Relaxed structures from a DFT study of these cases:
- an O vacancy with added F near the interface of amorphous Al2O3 on amorphous In3GaZn2O8
- an O vacancy near the interface of amorphous Al2O3 on amorphous In3GaZn2O8

They can include metastable forms and reference structures, such as a clean host or a free molecule. Learned potentials proposed many of the starting structures, and made any amorphous part.

A periodic cell (Al52FGa10In30O157Zn20, charge +1), relaxed in r2SCAN:
270
Lattice="11 0 0 0 11 0 0 0 26.1985" pbc="T T T"
O 0.345 10.177 0.217
O 7.538 9.501 0.27
In 8.286 3.522 0.356
In 2.536 3.841 0.555
O 5.584 7.174 0.621
Zn 6.837 0.226 0.834
Zn 3.54 0.433 0.77
O 9.23 5.242 0.938
Ga 5.736 5.283 1.04
In 3.512 7.531 1.099
In 9.404 9.229 1.111
O 5.969 3.223 1.156
O 1.362 7.843 1.159
In 0.073 6.171 1.283
O 3.857 5.274 1.417
Zn 0.034 2.539 1.56
O 3.275 9.76 1.734
O 9.181 2.313 1.777
O 3.284 2.119 1.91
Zn 1.342 9.782 1.981
O 1.036 4.114 2.132
O 9.408 7.577 2.425
O 5.817 0.138 2.49
O 0.834 0.916 2.552
Zn 8.466 5.769 2.644
O 8.866 10.59 2.657
In 5.32 2.17 2.791
O 6.533 5.648 2.764
O 3.983 7.363 3.168
Zn 4.106 5.237 3.403
Ga 10.366 0.209 3.517
Ga 2.319 1.633 3.462
O 0.609 6.673 3.533
In 4.326 9.579 3.548
Zn 8.883 2.723 3.63
O 0.264 9.541 3.687
O 9.475 4.542 3.929
O 7.153 1.989 3.957
In 0.71 4.649 4.114
Ga 10.194 7.829 4.106
O 4.668 3.564 4.226
O 6.157 8.968 4.25
In 7.294 10.743 4.236
O 3.456 0.428 4.286
Zn 2.344 7.262 4.263
In 6.382 6.917 4.526
O 10.046 1.469 4.8
O 1.74 2.812 4.752
O 2.682 5.429 4.833
O 8.507 7.102 5.016
O 2.947 8.815 5.279
Zn 1.165 9.533 5.474
In 6.207 2.77 5.638
O 6.905 4.836 5.711
O 8.773 10.04 5.688
In 8.97 5.115 5.918
O 10.842 8.028 5.891
O 6.208 0.486 5.958
Zn 4.173 0.451 6.078
In 3.178 3.967 6.162
O 0.117 4.792 6.157
Zn 0.579 2.702 6.293
O 5.188 6.837 6.25
O 4.39 2.336 6.613
In 9.725 0.543 6.751
F 8.001 2.743 6.762
In 8.864 8.289 6.918
Zn 0.425 6.495 7.045
O 0.697 10.626 6.982
In 3.929 8.187 7.12
Zn 5.929 5.401 7.324
O 10.29 2.334 7.595
O 4.273 10.239 7.611
O 1.992 3.005 7.696
O 9.409 6.303 7.654
O 1.795 7.679 7.86
In 6.455 10.739 7.944
O 7.123 8.68 7.992
O 4.211 4.686 8.069
Ga 0.87 9.341 8.272
O 8.425 0.454 8.436
In 3.91 2.524 8.677
O 5.973 1.695 8.841
O 10.127 8.974 8.819
In 7.879 2.645 8.904
O 6.887 4.701 8.899
In 0.385 2.936 9.248
O 4.383 7.969 9.236
Zn 8.658 5.501 9.28
Zn 2.297 7.414 9.822
O 1.823 9.539 9.841
In 3.958 10.046 9.832
O 9.435 3.776 9.851
In 6.562 8.139 9.941
O 3.249 1.013 9.95
In 4.861 5.129 10.055
O 6.082 10.204 10.163
O 10.888 1.133 10.255
In 9.203 10.985 10.321
O 1.874 3.659 10.445
O 8.492 7.112 10.416
Ga 10.153 7.934 10.39
O 0.543 6.805 10.638
Zn 1.531 0.319 10.685
O 4.631 3.17 10.69
Zn 5.922 1.527 10.854
O 7.936 1.594 10.934
O 3.221 6.227 11.06
O 6.017 6.446 11.149
Ga 3.043 2.682 11.613
O 9.847 9.412 11.553
In 1.445 5.237 11.888
In 9.146 2.928 11.972
O 3.723 9.491 11.985
Zn 7.85 6.358 12.164
O 2.098 1.23 12.315
In 4.483 7.43 12.29
O 10.838 3.927 12.461
O 7.909 4.515 12.637
O 6.25 8.545 12.641
O 5.275 1.202 12.656
Zn 5.488 10.313 12.784
O 2.919 4.013 12.882
O 10.004 1.318 13.273
Ga 9.915 8.904 13.341
O 8.682 7.515 13.525
Ga 0.826 1.397 13.6
In 2.451 9.427 13.636
O 0.623 8.322 13.726
O 0.916 5.609 14.046
O 3.404 7.499 14
Ga 5.88 2.007 14.175
Al 10.949 4.177 14.19
O 5.667 3.849 14.268
Al 7.495 4.183 14.319
O 7.706 2.368 14.411
Zn 3.837 4.445 14.409
In 7.108 8.482 14.576
O 1.293 10.9 14.565
O 6.326 10.431 14.653
O 0.903 2.818 14.758
O 9.395 9.887 14.835
Al 0.742 7.051 14.957
O 9.422 4.457 15.052
In 9.142 1.043 15.219
O 7.255 5.673 15.373
O 3.062 9.367 15.707
O 5.235 1.552 15.911
O 4.034 5.75 15.91
O 10.198 7.224 15.862
Al 3.632 7.62 15.853
O 5.606 7.665 15.937
Al 8.948 5.952 15.961
O 1.913 6.879 16.227
Al 6.124 0.042 16.275
O 2.988 3.507 16.29
Al 9.752 8.926 16.326
Al 1.808 10.493 16.261
Al 5.747 5.838 16.41
Al 1.21 2.617 16.529
O 8.065 8.431 16.624
O 10.364 2.038 16.717
Al 2.354 5.179 16.692
O 7.805 0.379 16.784
O 2.042 1.11 16.872
Al 4.526 2.846 16.948
O 0.273 9.695 16.94
O 0.618 4.31 17.027
O 5.713 4.164 17.238
Al 9.756 3.577 17.396
O 5.483 9.837 17.39
O 8.866 5.158 17.545
Al 6.52 8.267 17.49
O 8.018 2.874 17.825
O 3.846 7.746 17.859
O 6.592 6.405 17.976
Al 7.245 4.445 18.125
O 2.575 10.236 18.22
Al 7.891 1.216 18.34
Al 4.078 9.399 18.35
O 4.18 2.003 18.439
O 2.523 5.304 18.443
Al 2.514 1.112 18.705
Al 0.817 9.614 18.677
O 1.404 2.574 18.769
Al 2.692 6.964 18.94
Al 1.088 4.377 19.086
O 6.449 0.606 19.183
O 10.171 3.502 19.201
O 1.305 7.995 19.171
O 6.811 8.563 19.246
O 10.132 9.101 19.288
O 9.302 0.883 19.365
O 0.774 0.217 19.545
Al 10.859 1.855 19.517
O 0.021 5.753 19.492
Al 7.192 6.833 19.69
O 7.474 4.742 19.882
Al 10.642 7.448 19.927
Al 5.034 1.546 19.955
Al 9.406 5.052 19.984
O 8.899 6.823 20.039
O 4.515 9.378 20.143
Al 6.36 10.007 20.301
Al 9.448 10.361 20.274
O 3.319 0.884 20.406
O 3.423 6.803 20.534
O 5.859 2.855 20.946
O 1.845 4.312 20.871
O 5.914 6.42 20.869
O 7.946 10.229 21.096
O 0.417 1.926 21.256
Al 6.091 4.666 21.3
Al 4.806 7.79 21.29
Al 0.929 0.214 21.445
O 5.529 0.376 21.407
Al 3.759 10.481 21.5
Al 2.927 5.515 21.617
O 0.113 7.456 21.646
O 2.04 9.842 21.555
O 9.749 4.697 21.701
O 10.388 10.432 21.743
O 6.151 8.798 21.977
Al 1.369 3.108 22.066
O 4.346 4.604 22.197
Al 6.425 1.707 22.262
Al 1.675 8.176 22.397
Al 0.114 5.785 22.547
O 3.613 8.317 22.575
O 8.111 2.201 22.658
Al 7.545 9.554 22.674
O 7.138 4.821 22.815
O 1.897 6.339 22.778
Al 8.7 3.928 22.894
O 2.759 2.421 22.975
O 0.652 4.08 23.285
O 3.937 10.921 23.327
O 0.971 0.451 23.441
Al 10.449 10.038 23.443
Al 4.121 3.42 23.495
O 8.981 8.911 23.5
O 7.019 0.057 23.623
O 5.559 2.386 23.683
Al 2.608 0.893 23.878
O 0.731 8.838 23.878
O 10.062 5.958 23.967
O 5.012 6.463 24.076
Al 8.377 1.344 24.237
Al 6.55 5.76 24.226
Al 4.133 7.924 24.2
Al 5.37 10.806 24.372
O 9.254 3.46 24.545
Al 9.29 7.41 24.476
O 9.784 0.338 24.577
O 7.575 7.104 24.84
O 5.383 9.101 24.822
Al 10.95 4.096 24.881
O 3.997 3.437 25.276
O 2.82 8.109 25.347
Al 0.462 0.746 25.352
O 2.285 0.777 25.565
Al 5.664 2.626 25.596
O 6.564 4.599 25.567
Al 1.028 8.511 25.638
O 7.423 1.787 25.672
O 5.146 0.786 25.846
O 0.351 2.492 25.804
Al 6.557 8.21 25.817
O 1.031 5.098 25.885
O 10.255 7.861 25.886

A periodic cell (Al52FGa10In30O157Zn20, charge +2, net moment 1 μB), relaxed in r2SCAN:
270
Lattice="11 0 0 0 11 0 0 0 26.1985" pbc="T T T"
O 0.353 10.199 0.226
In 8.319 3.526 0.331
O 7.544 9.506 0.286
In 2.544 3.846 0.549
O 5.613 7.171 0.637
Zn 6.825 0.228 0.829
Zn 3.544 0.45 0.764
Ga 5.748 5.278 1.033
O 9.238 5.255 0.951
In 3.533 7.538 1.087
In 9.417 9.264 1.118
O 5.983 3.227 1.168
O 1.382 7.864 1.168
In 0.073 6.204 1.27
O 3.87 5.279 1.413
Zn 0.044 2.541 1.543
O 3.289 9.778 1.731
O 9.191 2.316 1.773
O 3.319 2.126 1.928
Zn 1.354 9.796 1.978
O 1.061 4.09 2.143
O 9.383 7.609 2.439
O 5.843 0.145 2.516
O 0.849 0.928 2.567
Zn 8.459 5.788 2.637
O 8.893 10.613 2.693
In 5.35 2.184 2.811
O 6.524 5.641 2.788
O 4.012 7.381 3.161
Zn 4.132 5.244 3.381
Ga 10.396 0.227 3.547
Ga 2.343 1.63 3.455
O 0.603 6.686 3.514
In 4.335 9.593 3.537
Zn 8.898 2.736 3.612
O 0.279 9.55 3.697
O 9.472 4.554 3.92
O 7.184 1.994 3.983
In 0.709 4.667 4.095
Ga 10.192 7.843 4.1
Zn 2.351 7.273 4.219
In 7.31 10.742 4.235
O 3.472 0.431 4.298
O 4.699 3.579 4.265
O 6.141 8.991 4.316
In 6.367 6.938 4.511
O 10.115 1.501 4.849
O 1.786 2.82 4.762
O 2.683 5.441 4.791
O 8.479 7.096 5.027
O 2.956 8.802 5.275
Zn 1.176 9.511 5.476
In 6.265 2.729 5.693
O 8.783 10.039 5.694
O 6.912 4.783 5.777
In 8.968 5.115 5.905
O 10.834 8.008 5.886
O 6.243 0.501 5.981
Zn 4.196 0.426 6.079
In 3.267 3.961 6.057
O 0.106 4.766 6.134
Zn 0.61 2.692 6.241
O 5.169 6.786 6.241
O 4.392 2.314 6.628
In 9.741 0.517 6.77
F 8.107 2.729 6.825
In 8.864 8.271 6.918
Zn 0.428 6.468 7.033
O 0.71 10.605 6.981
In 3.924 8.167 7.109
Zn 5.911 5.396 7.337
O 10.473 2.268 7.603
O 4.296 10.214 7.598
O 1.977 3.132 7.674
O 9.41 6.283 7.653
O 1.792 7.658 7.85
In 6.472 10.715 7.95
O 7.132 8.668 8.005
O 4.179 4.662 8.066
Ga 0.865 9.316 8.266
O 8.442 0.487 8.447
In 3.918 2.507 8.678
O 5.954 1.67 8.844
O 10.119 8.964 8.806
O 6.832 4.706 8.912
In 7.806 2.647 8.957
O 4.386 7.951 9.221
In 0.342 2.959 9.34
Zn 8.633 5.501 9.267
O 9.389 3.764 9.823
Zn 2.282 7.407 9.814
O 1.812 9.52 9.837
In 3.947 10.026 9.818
O 3.216 0.988 9.89
In 6.552 8.138 9.961
In 4.825 5.122 10.088
O 6.073 10.211 10.15
O 10.873 1.137 10.289
In 9.193 10.986 10.341
O 1.902 3.675 10.419
O 8.476 7.101 10.406
Ga 10.138 7.926 10.38
O 0.524 6.787 10.614
Zn 1.524 0.305 10.675
O 4.621 3.147 10.681
Zn 5.897 1.457 10.866
O 7.908 1.58 10.95
O 3.208 6.237 11.058
O 6.001 6.439 11.156
O 9.835 9.402 11.543
Ga 3.046 2.691 11.633
In 1.436 5.255 11.889
In 9.101 2.897 12.032
O 3.712 9.49 11.976
Zn 7.844 6.359 12.166
O 2.089 1.241 12.292
In 4.479 7.432 12.3
O 10.833 3.899 12.414
O 7.872 4.51 12.605
O 6.246 8.555 12.626
O 5.229 1.199 12.663
Zn 5.453 10.308 12.818
O 2.923 4.039 12.871
O 9.998 1.3 13.272
Ga 9.907 8.905 13.339
O 8.671 7.518 13.513
Ga 0.822 1.392 13.592
In 2.441 9.42 13.636
O 0.615 8.322 13.709
O 0.884 5.616 14.005
O 3.393 7.492 13.998
Ga 5.869 2.007 14.171
Al 10.934 4.173 14.15
O 5.655 3.847 14.258
Al 7.479 4.193 14.3
O 7.705 2.367 14.358
Zn 3.826 4.443 14.424
In 7.103 8.481 14.577
O 1.297 10.905 14.558
O 0.899 2.827 14.733
O 6.317 10.432 14.652
O 9.39 9.888 14.83
Al 0.73 7.047 14.942
O 9.398 4.471 14.977
In 9.128 1.042 15.221
O 7.242 5.682 15.351
O 3.054 9.365 15.7
O 10.186 7.223 15.843
O 5.233 1.556 15.906
O 4.03 5.754 15.916
Al 8.944 5.941 15.928
Al 3.624 7.619 15.857
O 5.601 7.671 15.935
O 1.902 6.868 16.208
Al 6.115 0.044 16.277
O 2.986 3.51 16.274
Al 9.748 8.925 16.323
Al 1.806 10.496 16.262
Al 5.746 5.844 16.409
Al 1.198 2.622 16.508
O 8.058 8.446 16.618
O 10.354 2.05 16.695
Al 2.345 5.178 16.696
O 7.795 0.388 16.781
O 2.028 1.118 16.867
Al 4.525 2.851 16.945
O 0.268 9.696 16.935
O 0.612 4.308 17.02
O 5.717 4.166 17.229
Al 9.755 3.569 17.423
O 5.477 9.839 17.39
O 8.863 5.145 17.507
Al 6.519 8.273 17.49
O 8.018 2.87 17.837
O 3.835 7.751 17.853
O 6.597 6.408 17.971
Al 7.248 4.446 18.121
O 2.571 10.242 18.21
Al 7.889 1.212 18.346
O 4.177 2.006 18.433
O 2.518 5.305 18.443
Al 4.073 9.402 18.352
Al 2.51 1.118 18.703
Al 0.812 9.616 18.675
O 1.399 2.576 18.779
Al 2.69 6.966 18.941
Al 1.093 4.376 19.1
O 6.446 0.603 19.186
O 10.167 3.502 19.218
O 1.304 7.997 19.168
O 6.811 8.565 19.245
O 10.133 9.102 19.289
O 9.304 0.883 19.367
Al 10.861 1.856 19.533
O 0.021 5.749 19.505
O 0.775 0.218 19.55
Al 7.197 6.835 19.687
Al 5.032 1.547 19.949
O 7.483 4.747 19.878
Al 10.645 7.45 19.93
Al 9.407 5.054 20.011
O 8.902 6.826 20.045
O 4.516 9.382 20.144
Al 6.363 10.008 20.304
Al 9.451 10.361 20.279
O 3.324 0.883 20.402
O 3.428 6.804 20.53
O 5.861 2.861 20.937
O 1.855 4.314 20.873
O 5.917 6.421 20.864
O 7.949 10.228 21.101
O 0.422 1.927 21.268
Al 6.093 4.672 21.297
Al 4.809 7.792 21.283
Al 0.933 0.215 21.447
O 5.532 0.38 21.414
Al 3.765 10.485 21.504
Al 2.937 5.517 21.617
O 0.123 7.46 21.649
O 2.046 9.847 21.564
O 9.746 4.704 21.728
O 10.393 10.434 21.747
O 6.154 8.793 21.975
Al 1.38 3.11 22.071
O 4.354 4.607 22.202
Al 6.418 1.724 22.253
Al 1.686 8.181 22.4
Al 0.134 5.793 22.55
O 3.624 8.317 22.575
O 8.108 2.181 22.681
Al 7.554 9.533 22.672
O 7.138 4.813 22.813
O 1.913 6.349 22.777
Al 8.694 3.907 22.9
O 2.77 2.419 22.975
O 0.679 4.096 23.287
O 3.938 10.917 23.337
Al 10.459 10.038 23.446
O 0.973 0.455 23.453
Al 4.127 3.423 23.5
O 8.994 8.905 23.503
O 7.023 0.021 23.642
O 5.564 2.384 23.686
Al 2.613 0.896 23.883
O 0.741 8.841 23.885
O 10.136 5.985 24.004
O 5.023 6.458 24.096
Al 8.339 1.269 24.234
Al 6.563 5.755 24.227
Al 4.143 7.92 24.197
Al 5.369 10.793 24.378
Al 9.314 7.416 24.489
O 9.783 0.331 24.584
O 9.262 3.534 24.553
O 7.596 7.098 24.843
O 5.39 9.092 24.834
Al 10.954 4.16 24.87
Al 0.46 0.771 25.344
O 4.009 3.439 25.282
O 2.832 8.115 25.348
O 2.287 0.806 25.572
Al 5.678 2.632 25.598
O 6.574 4.592 25.569
Al 1.042 8.527 25.642
O 7.432 1.788 25.672
O 0.348 2.52 25.794
Al 6.576 8.205 25.82
O 5.157 0.784 25.851
O 1.05 5.12 25.905
O 10.265 7.879 25.909

A periodic cell (Al52FGa10In30O157Zn20, charge +3), relaxed in r2SCAN:
270
Lattice="11 0 0 0 11 0 0 0 26.1985" pbc="T T T"
O 0.351 10.181 0.222
In 8.304 3.524 0.334
O 7.542 9.502 0.285
In 2.554 3.841 0.564
O 5.601 7.166 0.638
Zn 6.82 0.219 0.834
Zn 3.539 0.438 0.766
O 9.237 5.24 0.961
Ga 5.745 5.275 1.042
In 3.525 7.531 1.098
In 9.413 9.25 1.116
O 5.976 3.22 1.167
O 1.375 7.85 1.168
In 0.073 6.189 1.277
O 3.868 5.275 1.425
Zn 0.052 2.53 1.551
O 3.284 9.767 1.735
O 9.196 2.33 1.783
O 3.306 2.119 1.924
Zn 1.351 9.782 1.98
O 1.05 4.096 2.139
O 9.393 7.598 2.434
O 5.835 0.139 2.518
O 0.844 0.92 2.562
Zn 8.461 5.782 2.647
O 8.885 10.618 2.673
In 5.336 2.177 2.807
O 6.528 5.638 2.788
O 4.006 7.374 3.171
Zn 4.128 5.243 3.397
Ga 10.388 0.215 3.54
Ga 2.335 1.624 3.459
O 0.605 6.677 3.522
In 4.332 9.587 3.545
Zn 8.899 2.728 3.63
O 0.275 9.543 3.694
O 9.472 4.545 3.931
O 7.177 1.997 3.973
In 0.71 4.658 4.105
Ga 10.196 7.836 4.102
Zn 2.349 7.267 4.235
In 7.303 10.744 4.235
O 3.468 0.43 4.301
O 4.688 3.571 4.259
O 6.143 8.985 4.313
In 6.375 6.932 4.518
O 10.093 1.491 4.83
O 1.766 2.815 4.756
O 2.683 5.436 4.811
O 8.495 7.097 5.021
O 2.952 8.806 5.279
Zn 1.173 9.521 5.476
In 6.246 2.752 5.668
O 8.787 10.041 5.681
O 6.907 4.822 5.765
In 8.975 5.116 5.916
O 10.842 8.016 5.888
O 6.235 0.505 5.975
Zn 4.191 0.445 6.082
In 3.23 3.956 6.092
O 0.117 4.773 6.148
O 5.171 6.802 6.25
Zn 0.61 2.682 6.265
O 4.405 2.333 6.633
In 9.738 0.522 6.76
F 8.06 2.76 6.805
In 8.87 8.28 6.908
Zn 0.436 6.479 7.033
O 0.712 10.619 6.984
In 3.918 8.182 7.11
Zn 5.908 5.4 7.332
O 10.391 2.297 7.587
O 4.288 10.231 7.61
O 1.994 3.076 7.68
O 9.416 6.296 7.653
O 1.796 7.672 7.858
In 6.464 10.728 7.945
O 7.126 8.674 7.978
O 4.207 4.693 8.083
Ga 0.873 9.331 8.271
O 8.431 0.481 8.437
In 3.909 2.525 8.679
O 10.125 8.983 8.811
O 5.956 1.685 8.857
In 7.838 2.641 8.935
O 6.851 4.718 8.904
O 4.372 7.958 9.23
In 0.367 2.953 9.28
Zn 8.655 5.501 9.264
O 9.408 3.769 9.826
Zn 2.308 7.406 9.811
O 1.828 9.537 9.844
In 3.957 10.047 9.825
O 3.233 1.017 9.939
In 6.559 8.132 9.919
In 4.857 5.128 10.089
O 6.082 10.194 10.152
O 10.873 1.151 10.275
In 9.198 10.984 10.323
O 1.89 3.669 10.429
O 8.49 7.108 10.399
Ga 10.152 7.936 10.377
O 0.548 6.805 10.615
Zn 1.514 0.313 10.675
O 4.627 3.16 10.702
Zn 5.907 1.498 10.866
O 7.917 1.584 10.942
O 3.222 6.226 11.072
O 6.016 6.467 11.161
O 9.848 9.412 11.54
Ga 3.032 2.668 11.611
In 1.432 5.255 11.882
In 9.129 2.907 11.993
O 3.747 9.511 11.997
Zn 7.867 6.354 12.152
O 2.086 1.226 12.306
In 4.482 7.43 12.307
O 10.838 3.917 12.424
O 7.891 4.51 12.602
O 5.254 1.19 12.664
O 6.23 8.565 12.676
Zn 5.462 10.311 12.838
O 2.908 4.011 12.879
O 9.997 1.315 13.273
Ga 9.913 8.915 13.332
O 8.67 7.53 13.497
Ga 0.818 1.392 13.599
In 2.439 9.43 13.638
O 0.618 8.325 13.707
O 0.906 5.615 14.016
O 3.385 7.5 13.998
Ga 5.875 2.021 14.174
O 5.658 3.861 14.238
Al 10.942 4.18 14.159
Al 7.492 4.198 14.296
O 7.702 2.377 14.379
Zn 3.825 4.434 14.423
In 7.127 8.482 14.6
O 6.329 10.442 14.645
O 1.286 10.902 14.563
O 0.909 2.831 14.737
O 9.383 9.887 14.827
Al 0.737 7.053 14.941
O 9.408 4.472 14.991
In 9.125 1.046 15.216
O 7.251 5.687 15.351
O 3.063 9.375 15.697
O 10.187 7.228 15.838
O 5.227 1.562 15.898
O 4.032 5.761 15.907
Al 8.951 5.942 15.938
Al 3.629 7.627 15.858
O 5.606 7.676 15.937
O 1.904 6.88 16.215
Al 6.111 0.053 16.277
O 2.99 3.519 16.268
Al 9.754 8.93 16.322
Al 1.809 10.5 16.263
Al 5.75 5.849 16.403
Al 1.203 2.623 16.513
O 8.063 8.451 16.629
O 10.359 2.051 16.69
Al 2.35 5.187 16.69
O 7.792 0.393 16.776
O 2.042 1.122 16.862
Al 4.526 2.857 16.942
O 0.272 9.699 16.934
O 0.616 4.311 17.028
O 5.721 4.17 17.218
Al 9.752 3.568 17.415
O 5.479 9.844 17.388
O 8.87 5.151 17.519
Al 6.519 8.276 17.495
O 8.02 2.874 17.835
O 3.84 7.757 17.851
O 6.599 6.408 17.971
Al 7.247 4.451 18.118
O 2.572 10.243 18.209
Al 7.889 1.215 18.343
O 4.182 2.014 18.43
O 2.519 5.307 18.441
Al 4.076 9.408 18.354
Al 2.518 1.12 18.698
Al 0.814 9.62 18.671
O 1.398 2.57 18.77
Al 2.692 6.97 18.931
Al 1.095 4.366 19.084
O 6.447 0.605 19.184
O 10.172 3.503 19.212
O 1.298 7.994 19.161
O 6.809 8.564 19.25
O 10.128 9.102 19.279
O 9.304 0.882 19.363
Al 10.861 1.851 19.53
O 0.026 5.745 19.522
O 0.775 0.214 19.551
Al 7.191 6.833 19.688
Al 5.038 1.557 19.945
O 7.483 4.752 19.877
Al 10.639 7.454 19.903
Al 9.398 5.04 20.01
O 8.908 6.822 20.04
O 4.513 9.385 20.146
Al 6.361 10.01 20.305
Al 9.448 10.36 20.275
O 3.326 0.895 20.395
O 3.427 6.804 20.521
O 5.863 2.866 20.939
O 1.847 4.301 20.863
O 5.915 6.422 20.87
O 7.948 10.225 21.102
O 0.416 1.92 21.266
Al 6.092 4.672 21.303
Al 4.804 7.793 21.288
Al 0.931 0.208 21.448
O 5.532 0.387 21.41
Al 3.772 10.508 21.493
Al 2.935 5.505 21.588
O 0.126 7.452 21.634
O 2.059 9.847 21.56
O 9.74 4.689 21.723
O 10.399 10.409 21.74
O 6.143 8.799 21.98
Al 1.377 3.099 22.07
O 4.341 4.604 22.199
Al 6.417 1.725 22.258
Al 1.7 8.2 22.408
Al 0.102 5.761 22.554
O 3.612 8.282 22.588
O 8.107 2.179 22.687
O 1.875 6.342 22.728
Al 7.548 9.534 22.674
O 7.136 4.812 22.818
Al 8.688 3.904 22.911
O 2.766 2.413 22.977
O 0.672 4.086 23.288
O 3.939 10.909 23.329
O 0.971 0.444 23.446
Al 10.453 10.032 23.445
Al 4.122 3.421 23.503
O 8.99 8.899 23.495
O 7.018 0.019 23.643
O 5.56 2.385 23.687
Al 2.612 0.886 23.881
O 0.737 8.831 23.877
O 10.101 5.986 23.982
O 5.012 6.439 24.099
Al 8.337 1.265 24.24
Al 6.559 5.751 24.234
Al 4.144 7.907 24.212
Al 5.364 10.786 24.38
Al 9.297 7.414 24.49
O 9.781 0.321 24.581
O 9.264 3.518 24.559
O 7.583 7.099 24.847
O 5.383 9.085 24.838
Al 10.963 4.104 24.884
Al 0.461 0.747 25.348
O 4.003 3.434 25.285
O 2.821 8.093 25.347
O 2.285 0.783 25.567
Al 5.671 2.623 25.601
O 6.574 4.59 25.576
Al 1.035 8.512 25.643
O 7.43 1.78 25.678
O 0.345 2.492 25.801
Al 6.568 8.204 25.83
O 5.152 0.778 25.851
O 1.044 5.097 25.9
O 10.261 7.866 25.903
